Relaxed structures from a DFT study of one Sr atom on free-standing graphene with a Stone-Wales defect

They can include metastable forms and reference structures, such as a clean host or a free molecule. Learned potentials proposed many of the starting structures, and made any amorphous part.

A slab (C72Sr), relaxed in r2SCAN+rVV10:
73
Lattice="14.7285 0 0 -7.3642 12.7552 0 0 0 14" pbc="T T F"
C 0.323 0.601 5.796
C 6.984 12.138 5.848
C 1.734 0.633 6.162
C -0.354 1.839 6.162
C 13.013 2.434 6.249
C -4.435 12.507 6.249
C 11.754 0.253 6.299
C 11.767 1.698 6.259
C -5.694 10.326 6.299
C 7.671 10.921 6.254
C -4.448 11.06 6.259
C 5.586 12.124 6.254
C 4.208 0.406 6.446
C 10.512 2.426 6.39
C -1.788 3.868 6.446
C -3.191 10.337 6.389
C 9.231 0.329 6.502
C 6.724 0.362 6.536
C 9.255 1.742 6.47
C 10.476 3.858 6.462
C 11.688 4.584 6.473
C -3.084 6.024 6.536
C -4.366 8.18 6.502
C -3.154 8.906 6.469
C 9.11 8.896 6.509
C -1.932 11.022 6.462
C -1.909 12.435 6.473
C 3.114 12.359 6.509
C 6.769 1.775 6.611
C 1.912 1.951 6.613
C 8.014 2.46 6.586
C 0.698 2.652 6.613
C 9.235 4.574 6.595
C 9.206 5.995 6.64
C 10.406 6.74 6.553
C -1.883 6.771 6.611
C -1.912 8.191 6.586
C -0.692 10.305 6.595
C 0.553 10.99 6.64
C 0.598 12.402 6.554
C 4.305 1.816 6.664
C 5.544 2.49 6.74
C 8.005 3.875 6.681
C -0.616 4.657 6.664
C -0.652 6.067 6.74
C -0.683 8.891 6.682
C 3.126 2.57 6.815
C 0.628 4.013 6.815
C 7.976 6.7 6.8
C 7.94 8.111 6.757
C 6.631 10.123 6.764
C 1.778 10.278 6.801
C 5.416 10.825 6.764
C 3.019 10.953 6.758
C 5.543 3.896 6.918
C 6.777 4.584 6.871
C 0.567 6.769 6.918
C 0.546 8.182 6.872
C 3.088 3.957 7.017
C 1.847 4.674 7.017
C 6.757 5.996 6.962
C 6.702 8.759 6.95
C 1.779 8.87 6.962
C 4.199 10.204 6.951
C 4.316 4.622 7.063
C 1.809 6.07 7.063
C 5.515 6.696 7.121
C 3.006 8.145 7.122
C 5.479 8.094 7.133
C 4.235 8.812 7.133
C 4.283 6.023 7.155
C 3.039 6.741 7.155
Sr 0.015 0.069 8.204

A slab (C72Sr), relaxed in r2SCAN+rVV10:
73
Lattice="14.7285 0 0 -7.3642 12.7552 0 0 0 14" pbc="T T F"
C 0.337 0.634 5.844
C 6.998 12.171 5.797
C 1.735 0.648 6.249
C -0.35 1.852 6.249
C 7.675 10.933 6.165
C 5.587 12.139 6.165
C 11.756 0.266 6.251
C 11.77 1.712 6.259
C 13.015 2.446 6.296
C -5.692 10.339 6.251
C -4.446 11.074 6.259
C -4.433 12.52 6.296
C 10.512 2.436 6.39
C 9.11 8.905 6.449
C -3.191 10.347 6.39
C 3.113 12.367 6.449
C 9.231 0.338 6.475
C 4.208 0.415 6.505
C 9.254 1.751 6.462
C -1.789 3.877 6.505
C 10.476 3.867 6.469
C 11.688 4.593 6.501
C 10.405 6.749 6.538
C -4.366 8.189 6.475
C -3.154 8.915 6.462
C -1.933 11.031 6.47
C -1.91 12.444 6.501
C 0.598 12.411 6.538
C 6.723 0.371 6.553
C 6.768 1.783 6.639
C 8.013 2.468 6.595
C 9.234 4.582 6.587
C -3.084 6.033 6.553
C 9.205 6.003 6.613
C -1.884 6.778 6.639
C -1.913 8.199 6.595
C 6.624 10.121 6.62
C -0.692 10.313 6.587
C 5.41 10.823 6.62
C 0.552 10.998 6.613
C 8.004 3.882 6.682
C 7.973 6.707 6.744
C 7.938 8.116 6.669
C -0.684 8.898 6.682
C 1.778 10.284 6.744
C 3.016 10.958 6.669
C 4.303 1.821 6.753
C 1.906 1.948 6.756
C 5.543 2.495 6.798
C 0.691 2.65 6.756
C -0.619 4.662 6.752
C -0.654 6.074 6.798
C 6.694 8.761 6.822
C 4.196 10.203 6.822
C 3.123 2.57 6.944
C 0.62 4.015 6.944
C 6.776 4.592 6.872
C 6.755 6.005 6.922
C 0.545 8.189 6.872
C 1.779 8.878 6.922
C 5.543 3.903 6.96
C 0.565 6.777 6.96
C 5.475 8.099 7.024
C 4.233 8.816 7.024
C 3.087 3.961 7.127
C 4.316 4.628 7.119
C 1.843 4.679 7.127
C 1.807 6.077 7.119
C 5.513 6.704 7.067
C 3.005 8.151 7.067
C 4.283 6.032 7.156
C 3.039 6.75 7.156
Sr 7.307 12.707 8.203

A slab (C72Sr), relaxed in r2SCAN+rVV10:
73
Lattice="14.7285 0 0 -7.3642 12.7552 0 0 0 14" pbc="T T F"
Sr 0.01 0.07 5.797
C 4.283 6.022 6.836
C 3.039 6.741 6.838
C 4.316 4.621 6.92
C 1.809 6.069 6.924
C 5.515 6.695 6.875
C 3.006 8.144 6.882
C 5.478 8.093 6.874
C 4.234 8.811 6.879
C 3.088 3.956 6.965
C 1.847 4.673 6.967
C 6.757 5.995 7.03
C 1.779 8.869 7.042
C 5.543 3.894 7.065
C 6.777 4.583 7.114
C 0.567 6.768 7.071
C 0.546 8.181 7.124
C 6.701 8.758 7.058
C 4.198 10.202 7.066
C 5.544 2.488 7.244
C 3.126 2.569 7.169
C 0.627 4.011 7.17
C -0.652 6.066 7.246
C 7.976 6.699 7.193
C 7.94 8.11 7.243
C 6.63 10.122 7.25
C 1.778 10.277 7.208
C 4.305 1.815 7.321
C 8.005 3.874 7.305
C -0.616 4.656 7.322
C 9.206 5.994 7.349
C -0.683 8.89 7.313
C 5.415 10.823 7.253
C 3.018 10.951 7.256
C 6.77 1.774 7.377
C 1.912 1.95 7.376
C 8.014 2.459 7.402
C 0.698 2.651 7.377
C 9.235 4.573 7.392
C 10.406 6.739 7.435
C -1.884 6.77 7.376
C -1.912 8.19 7.403
C -0.692 10.304 7.402
C 0.553 10.989 7.363
C 0.598 12.401 7.446
C 9.231 0.329 7.5
C 4.209 0.405 7.544
C 6.724 0.362 7.456
C 9.255 1.741 7.525
C -1.788 3.867 7.543
C 10.476 3.857 7.527
C 11.688 4.584 7.514
C -3.084 6.024 7.45
C -4.366 8.179 7.49
C -3.154 8.906 7.522
C 9.11 8.896 7.489
C -1.932 11.021 7.532
C -1.909 12.434 7.519
C 3.114 12.358 7.5
C 10.512 2.425 7.604
C -3.191 10.337 7.604
C 11.754 0.252 7.708
C 11.767 1.698 7.739
C 13.014 2.434 7.746
C -5.693 10.326 7.7
C -4.448 11.06 7.736
C -4.434 12.507 7.744
C 1.735 0.634 7.833
C -0.353 1.84 7.834
C 7.672 10.921 7.752
C 5.587 12.124 7.756
C 0.325 0.603 8.203
C 6.986 12.139 8.156
